Relaxed surfaces of Pt2SiGe (Pmc21)

Miller indices refer to the conventional cell with roughly a = 3.6 Å, b = 6.0 Å, c = 5.7 Å. A slab's termination, or an adsorbate's site, needn't be the most stable one. Unless it was free, the lattice is the bulk crystal's, which may come from another functional.

A (110) slab (6 Ge, 12 Pt and 6 Si atoms), relaxed in RPBE with the first 8 atoms held:
24
Lattice="5.7819 0 0 0 7.1687 0 0 0 22.7281" pbc="T T F"
Ge 3.961 1.804 10.286
Si 4.729 5.408 10.298
Pt 2.956 6.806 11.144
Pt 5.74 3.348 11.221
Pt 2.849 3.82 11.507
Pt 0.065 0.363 11.584
Si 1.838 1.761 12.43
Ge 1.07 5.365 12.442
Ge 3.922 3.576 6.975
Si 4.711 7.111 7.386
Pt 2.893 1.438 8.118
Pt 5.771 4.981 8.205
Pt 5.744 2.09 8.253
Pt 2.96 5.613 8.421
Si 1.816 3.524 9.091
Ge 1.066 7.143 9.177
Ge 3.957 0.025 13.551
Si 4.707 3.644 13.638
Pt 0.069 1.556 14.307
Pt 2.88 2.188 14.523
Pt 2.853 5.078 14.475
Pt 0.002 5.731 14.61
Si 1.82 0.058 15.342
Ge 1.031 3.593 15.753

A (110) slab with H added as an adsorbate (6 Ge, 1 H, 12 Pt and 6 Si atoms), relaxed in RPBE with the first 14 atoms held:
25
Lattice="5.7819 0 0 0 7.1687 0 0 0 22.7281" pbc="T T F"
Ge 3.922 3.576 5.725
Si 4.711 7.111 6.136
Pt 2.893 1.438 6.868
Pt 5.744 2.09 7.003
Pt 5.771 4.981 6.955
Pt 2.96 5.613 7.171
Si 1.816 3.524 7.841
Ge 1.066 7.143 7.927
Ge 3.961 1.804 9.036
Si 4.729 5.408 9.048
Pt 2.956 6.806 9.894
Pt 5.74 3.348 9.971
Pt 0.065 0.363 10.334
Pt 2.849 3.82 10.257
Si 1.725 1.853 11.118
Ge 1.129 5.386 11.121
Ge 3.979 0.062 12.304
Si 4.769 3.666 12.369
Pt 0.094 1.576 13.107
Pt 2.887 5.105 13.128
Pt 2.895 2.214 13.159
Pt 0.037 5.755 13.31
Si 1.843 0.071 14.095
Ge 1.084 3.645 14.437
H 2.19 0.135 15.554

A (110) slab with H added as an adsorbate (6 Ge, 1 H, 12 Pt and 6 Si atoms), relaxed in RPBE with the first 14 atoms held:
25
Lattice="5.7819 0 0 0 7.1687 0 0 0 22.7281" pbc="T T F"
Ge 3.922 3.576 5.725
Si 4.711 7.111 6.136
Pt 2.893 1.438 6.868
Pt 5.744 2.09 7.003
Pt 5.771 4.981 6.955
Pt 2.96 5.613 7.171
Si 1.816 3.524 7.841
Ge 1.066 7.143 7.927
Ge 3.961 1.804 9.036
Si 4.729 5.408 9.048
Pt 2.956 6.806 9.894
Pt 5.74 3.348 9.971
Pt 0.065 0.363 10.334
Pt 2.849 3.82 10.257
Si 1.756 1.824 11.111
Ge 1.131 5.392 11.107
Ge 3.904 0.04 12.277
Si 4.655 3.666 12.338
Pt 0.015 1.58 13.054
Pt 2.847 2.176 13.234
Pt 2.842 5.112 13.264
Pt 5.77 5.758 13.283
Si 1.783 0.082 14.086
Ge 1.017 3.614 14.283
H 0.68 3.573 15.799

A (110) slab with CO added as an adsorbate (1 C, 6 Ge, 1 O, 12 Pt and 6 Si atoms), relaxed in RPBE with the first 14 atoms held:
26
Lattice="5.7819 0 0 0 7.1687 0 0 0 22.7281" pbc="T T F"
Ge 3.922 3.576 5.725
Si 4.711 7.111 6.136
Pt 2.893 1.438 6.868
Pt 5.744 2.09 7.003
Pt 5.771 4.981 6.955
Pt 2.96 5.613 7.171
Si 1.816 3.524 7.841
Ge 1.066 7.143 7.927
Ge 3.961 1.804 9.036
Si 4.729 5.408 9.048
Pt 2.956 6.806 9.894
Pt 5.74 3.348 9.971
Pt 0.065 0.363 10.334
Pt 2.849 3.82 10.257
Si 1.799 1.812 11.097
Ge 1.113 5.378 11.244
Ge 4.058 0.014 12.233
Si 4.826 3.662 12.371
Pt 0.181 1.564 13.002
Pt 2.92 5.053 13.113
Pt 3.014 2.177 13.153
Pt 0.088 5.742 13.616
Si 2.051 0.075 14.059
Ge 1.244 3.427 14.542
C 5.209 5.912 15.432
O 4.877 6.003 16.533

A (110) slab with CO added as an adsorbate (1 C, 6 Ge, 1 O, 12 Pt and 6 Si atoms), relaxed in RPBE with the first 14 atoms held:
26
Lattice="5.7819 0 0 0 7.1687 0 0 0 22.7281" pbc="T T F"
Ge 3.922 3.576 5.725
Si 4.711 7.111 6.136
Pt 2.893 1.438 6.868
Pt 5.744 2.09 7.003
Pt 5.771 4.981 6.955
Pt 2.96 5.613 7.171
Si 1.816 3.524 7.841
Ge 1.066 7.143 7.927
Ge 3.961 1.804 9.036
Si 4.729 5.408 9.048
Pt 2.956 6.806 9.894
Pt 5.74 3.348 9.971
Pt 0.065 0.363 10.334
Pt 2.849 3.82 10.257
Si 1.728 1.855 11.129
Ge 1.118 5.38 11.115
Ge 4.001 0.034 12.251
Si 4.77 3.635 12.381
Pt 0.08 1.559 13.104
Pt 2.9 2.185 13.199
Pt 2.895 5.072 13.169
Pt 0.016 5.704 13.317
Si 1.84 0.031 13.96
Ge 1.085 3.605 14.492
C 2.247 0.059 15.774
O 2.47 0.058 16.91

A (110) slab (6 Ge, 12 Pt and 6 Si atoms), relaxed in RPBE with the first 14 atoms held:
24
Lattice="5.7819 0 0 0 7.1687 0 0 0 22.7281" pbc="T T F"
Ge 3.922 3.576 5.725
Si 4.711 7.111 6.136
Pt 2.893 1.438 6.868
Pt 5.744 2.09 7.003
Pt 5.771 4.981 6.955
Pt 2.96 5.613 7.171
Si 1.816 3.524 7.841
Ge 1.066 7.143 7.927
Ge 3.961 1.804 9.036
Si 4.729 5.408 9.048
Pt 2.956 6.806 9.894
Pt 5.74 3.348 9.971
Pt 0.065 0.363 10.334
Pt 2.849 3.82 10.257
Si 1.728 1.849 11.138
Ge 1.133 5.384 11.128
Ge 3.929 0.036 12.29
Si 4.698 3.652 12.386
Pt 0.043 1.558 13.061
Pt 2.848 2.192 13.226
Pt 2.841 5.084 13.222
Pt 5.779 5.737 13.289
Si 1.8 0.064 14.071
Ge 1.017 3.61 14.485
